Relaxed structures: P-3m1 ZrS2(0001) on Fm-3m ZrO2(111)

7 cells of ZrS2(0001) on 7 of ZrO2(111), with [4-510] along [2-31]; the film is strained by −2.3% and −2.3% in the plane and +2.7% along its normal. The learned potential PET-MAD placed the film on the substrate, for up to three pairs of terminations. DFT then relaxed up to 6 Å on each side of the interface, with the rest of the substrate held and the rest of the film rigid, and the same atoms of each slab alone.

The interface (98 O, 56 S and 77 Zr atoms), relaxed in r2SCAN+rVV10:
231
Lattice="-1.7963 9.3339 0 -7.1852 -6.2226 0 0 0 56" pbc="T T F"
O -7.182 -4.148 6.682
O -5.386 -1.037 6.682
O -1.793 -1.037 6.682
O -7.182 2.074 6.682
O -3.59 2.074 6.682
O -5.386 5.186 6.682
O -1.793 5.186 6.682
Zr -5.391 -3.12 7.477
Zr -7.187 -0.008 7.477
Zr -3.594 -0.008 7.477
Zr -5.391 3.103 7.477
Zr -1.798 3.103 7.477
Zr -3.594 6.214 7.477
Zr -1.798 9.326 7.477
O -7.183 -2.076 8.217
O -3.591 -2.076 8.217
O -5.387 1.035 8.217
O -1.794 1.035 8.217
O -7.183 4.146 8.217
O -3.591 4.146 8.217
O -1.794 7.258 8.217
O -5.388 -3.113 9.624
O -7.184 -0.002 9.624
O -3.592 -0.002 9.624
O -5.388 3.109 9.624
O -1.796 3.109 9.624
O -3.592 6.221 9.624
O -1.796 9.332 9.624
Zr -7.19 -2.076 10.37
Zr -3.597 -2.076 10.37
Zr -5.393 1.035 10.37
Zr -1.801 1.035 10.37
Zr -7.19 4.146 10.37
Zr -3.597 4.146 10.37
Zr -1.801 7.257 10.37
O -7.184 -4.15 11.099
O -5.388 -1.039 11.099
O -1.796 -1.039 11.099
O -7.184 2.073 11.099
O -3.592 2.072 11.099
O -5.388 5.184 11.099
O -1.796 5.184 11.099
O -7.185 -2.074 12.569
O -3.593 -2.074 12.569
O -5.389 1.037 12.569
O -1.796 1.037 12.569
O -7.185 4.148 12.569
O -3.593 4.148 12.569
O -1.796 7.26 12.569
Zr -7.185 -4.148 13.302
Zr -5.389 -1.037 13.302
Zr -1.796 -1.037 13.302
Zr -7.185 2.074 13.302
Zr -3.593 2.074 13.302
Zr -5.389 5.186 13.302
Zr -1.796 5.186 13.302
O -5.389 -3.111 14.035
O -7.185 0 14.035
O -3.593 0 14.035
O 0 0 14.035
O -5.389 3.111 14.035
O -1.796 3.111 14.035
O -3.593 6.223 14.035
O -7.185 -4.148 15.502
O -5.389 -1.037 15.502
O -1.796 -1.037 15.502
O -7.185 2.074 15.502
O -3.593 2.074 15.502
O -5.389 5.186 15.502
O -1.796 5.186 15.502
Zr -5.389 -3.111 16.235
Zr -7.185 0 16.235
Zr -3.593 0 16.235
Zr 0 0 16.235
Zr -5.389 3.111 16.235
Zr -1.796 3.111 16.235
Zr -3.593 6.223 16.235
O -7.185 -2.074 16.969
O -3.593 -2.074 16.969
O -5.389 1.037 16.969
O -1.796 1.037 16.969
O -7.185 4.148 16.969
O -3.593 4.148 16.969
O -1.796 7.26 16.969
O -5.389 -3.111 18.435
O -7.185 0 18.435
O -3.593 0 18.435
O 0 0 18.435
O -5.389 3.111 18.435
O -1.796 3.111 18.435
O -3.593 6.223 18.435
Zr -7.185 -2.074 19.169
Zr -3.593 -2.074 19.169
Zr -5.389 1.037 19.169
Zr -1.796 1.037 19.169
Zr -7.185 4.148 19.169
Zr -3.593 4.148 19.169
Zr -1.796 7.26 19.169
O -7.185 -4.148 19.902
O -5.389 -1.037 19.902
O -1.796 -1.037 19.902
O -7.185 2.074 19.902
O -3.593 2.074 19.902
O -5.389 5.186 19.902
O -1.796 5.186 19.902
O -7.182 -2.074 21.377
O -3.597 -2.075 21.377
O -5.388 1.039 21.379
O -1.798 1.04 21.378
O -3.594 4.146 21.377
O -7.187 4.151 21.378
O -1.796 7.262 21.372
Zr -7.183 -4.147 22.115
Zr -5.392 -1.04 22.111
Zr -1.795 -1.036 22.1
Zr -7.187 2.076 22.104
Zr -3.593 2.076 22.106
Zr -5.393 5.189 22.11
Zr -1.797 5.185 22.1
O -7.189 0.005 22.843
O -3.592 -0.004 22.845
O -0.006 -0.001 22.846
O -5.393 3.113 22.848
O -1.793 3.118 22.848
O -3.589 6.222 22.838
O -5.389 -3.112 22.861
O -1.799 -1.048 24.25
O -7.189 -4.155 24.263
O -5.399 -1.029 24.256
O -7.193 2.081 24.253
O -3.589 2.074 24.25
O -5.376 5.19 24.256
O -1.795 5.193 24.251
Zr -5.388 -3.11 25.016
Zr -7.192 0.005 24.981
Zr -3.591 -0.003 24.974
Zr -0.009 -0.005 24.989
Zr -5.394 3.115 24.981
Zr -1.796 3.119 24.986
Zr -3.587 6.223 24.977
O -5.398 1.055 25.749
O -7.194 -2.073 25.765
O -3.606 -2.071 25.764
O -1.804 1.01 25.757
O -3.569 4.146 25.758
O -7.17 4.16 25.765
O -1.801 7.264 25.771
S -5.598 -2.92 28.557
S -2.262 -1.574 28.583
S -5.077 0.635 28.615
S -1.757 1.983 28.593
S -7.908 2.856 28.577
S -4.589 4.185 28.593
S -1.237 5.522 28.575
Zr -6.885 -4.548 30.05
Zr -6.368 -0.993 30.058
Zr -3.033 0.34 30.079
Zr -5.859 2.561 30.077
Zr -2.52 3.899 30.066
Zr -5.342 6.116 30.052
Zr -2.008 7.451 30.056
S -7.645 -2.622 31.538
S -4.318 -1.303 31.542
S -0.971 0.046 31.541
S -7.147 0.927 31.542
S -6.635 4.497 31.541
S -3.292 5.826 31.537
S -3.801 2.273 31.551
S -5.604 -2.916 34.494
S -2.268 -1.583 34.494
S -5.091 0.639 34.494
S -1.755 1.973 34.494
S -7.914 2.862 34.494
S -4.578 4.195 34.494
S -1.242 5.528 34.494
Zr -6.887 -4.545 35.977
Zr -6.374 -0.989 35.977
Zr -3.038 0.344 35.977
Zr -5.861 2.567 35.977
Zr -2.525 3.9 35.977
Zr -5.347 6.122 35.977
Zr -2.011 7.456 35.977
S -7.659 -2.62 37.46
S -4.322 -1.286 37.46
S -0.987 0.047 37.46
S -7.145 0.936 37.46
S -3.809 2.27 37.46
S -6.632 4.492 37.46
S -3.296 5.825 37.46
S -5.604 -2.916 40.508
S -2.268 -1.583 40.508
S -5.091 0.639 40.508
S -1.755 1.973 40.508
S -7.914 2.862 40.508
S -4.578 4.195 40.508
S -1.242 5.528 40.508
Zr -6.887 -4.545 41.991
Zr -6.374 -0.989 41.991
Zr -3.038 0.344 41.991
Zr -5.861 2.567 41.991
Zr -2.525 3.9 41.991
Zr -5.347 6.122 41.991
Zr -2.011 7.456 41.991
S -7.659 -2.62 43.474
S -4.322 -1.286 43.474
S -0.987 0.047 43.474
S -7.145 0.936 43.474
S -3.809 2.27 43.474
S -6.632 4.492 43.474
S -3.296 5.825 43.474
S -5.602 -2.916 46.421
S -2.266 -1.582 46.421
S -5.089 0.64 46.421
S -1.753 1.974 46.421
S -7.912 2.862 46.421
S -4.576 4.196 46.421
S -1.24 5.529 46.421
Zr -6.879 -4.549 47.896
Zr -6.365 -0.993 47.896
Zr -3.029 0.34 47.896
Zr -5.852 2.562 47.896
Zr -2.516 3.896 47.896
Zr -5.339 6.118 47.896
Zr -2.003 7.451 47.896
S -7.654 -2.616 49.378
S -4.318 -1.283 49.378
S -0.982 0.05 49.378
S -7.141 0.939 49.378
S -3.805 2.273 49.378
S -6.628 4.495 49.378
S -3.292 5.828 49.378

The strained slab of P-3m1 ZrS2(0001) alone (56 S and 28 Zr atoms), relaxed in r2SCAN+rVV10:
84
Lattice="-1.7963 9.3339 0 -7.1852 -6.2226 0 0 0 34.56" pbc="T T F"
S -5.619 -2.913 6.885
S -2.284 -1.579 6.886
S -5.106 0.643 6.886
S -1.771 1.977 6.885
S -7.929 2.865 6.885
S -4.593 4.199 6.886
S -1.257 5.532 6.885
Zr -6.902 -4.544 8.363
Zr -6.388 -0.988 8.364
Zr -3.053 0.346 8.366
Zr -5.875 2.567 8.366
Zr -2.539 3.901 8.364
Zr -5.362 6.123 8.364
Zr -2.026 7.457 8.364
S -7.671 -2.617 9.844
S -4.335 -1.284 9.845
S -0.999 0.05 9.844
S -7.158 0.938 9.844
S -3.822 2.273 9.845
S -6.645 4.495 9.844
S -3.309 5.828 9.844
S -5.621 -2.908 12.771
S -2.285 -1.575 12.771
S -5.108 0.648 12.771
S -1.772 1.981 12.771
S -7.931 2.87 12.771
S -4.595 4.203 12.771
S -1.259 5.537 12.771
Zr -6.904 -4.536 14.254
Zr -6.39 -0.981 14.254
Zr -3.054 0.353 14.254
Zr -5.877 2.575 14.254
Zr -2.541 3.908 14.254
Zr -5.364 6.131 14.254
Zr -2.028 7.464 14.254
S -7.675 -2.611 15.736
S -4.339 -1.278 15.736
S -1.003 0.056 15.736
S -7.162 0.944 15.736
S -3.826 2.278 15.736
S -6.649 4.5 15.736
S -3.313 5.834 15.736
S -5.621 -2.908 18.785
S -2.285 -1.575 18.785
S -5.108 0.648 18.785
S -1.772 1.981 18.785
S -7.931 2.87 18.785
S -4.595 4.203 18.785
S -1.259 5.537 18.785
Zr -6.904 -4.536 20.268
Zr -6.39 -0.981 20.268
Zr -3.054 0.353 20.268
Zr -5.877 2.575 20.268
Zr -2.541 3.908 20.268
Zr -5.364 6.131 20.268
Zr -2.028 7.464 20.268
S -7.675 -2.611 21.75
S -4.339 -1.278 21.75
S -1.003 0.056 21.75
S -7.162 0.944 21.75
S -3.826 2.278 21.75
S -6.649 4.5 21.75
S -3.313 5.834 21.75
S -5.619 -2.907 24.698
S -2.283 -1.574 24.698
S -5.105 0.648 24.698
S -1.769 1.982 24.698
S -7.928 2.871 24.698
S -4.592 4.204 24.698
S -1.256 5.538 24.698
Zr -6.895 -4.541 26.173
Zr -6.382 -0.985 26.173
Zr -3.046 0.348 26.173
Zr -5.869 2.571 26.173
Zr -2.533 3.904 26.173
Zr -5.355 6.126 26.173
Zr -2.019 7.46 26.173
S -7.67 -2.608 27.654
S -4.335 -1.275 27.654
S -0.999 0.059 27.654
S -7.157 0.948 27.654
S -3.821 2.281 27.654
S -6.644 4.503 27.654
S -3.308 5.837 27.654
